Relaxed structures: Fm-3m LaTe(100) on Fm-3m LaBi(100)

1 cell of LaTe(100) on 1 of LaBi(100), with [01-1] along [011]; the film is strained by +2.5% and +2.5% in the plane and −0.5% along its normal. The learned potential PET-MAD placed the film on the substrate, for up to three pairs of terminations. DFT then relaxed up to 6 Å on each side of the interface, with the rest of the substrate held and the rest of the film rigid, and the same atoms of each slab alone.

The strained slab of Fm-3m LaTe(100) alone (4 La and 4 Te atoms), relaxed in r2SCAN+rVV10:
8
Lattice="4.6882 0 0 0 4.6882 0 0 0 23.04" pbc="T T F"
Te 0.001 0.122 6.531
La 2.346 2.466 6.933
La 0.002 0.131 9.85
Te 2.345 2.474 9.999
Te 0.006 0.135 13.062
La 2.349 2.478 13.191
La 0.012 0.118 16.12
Te 2.357 2.461 16.495
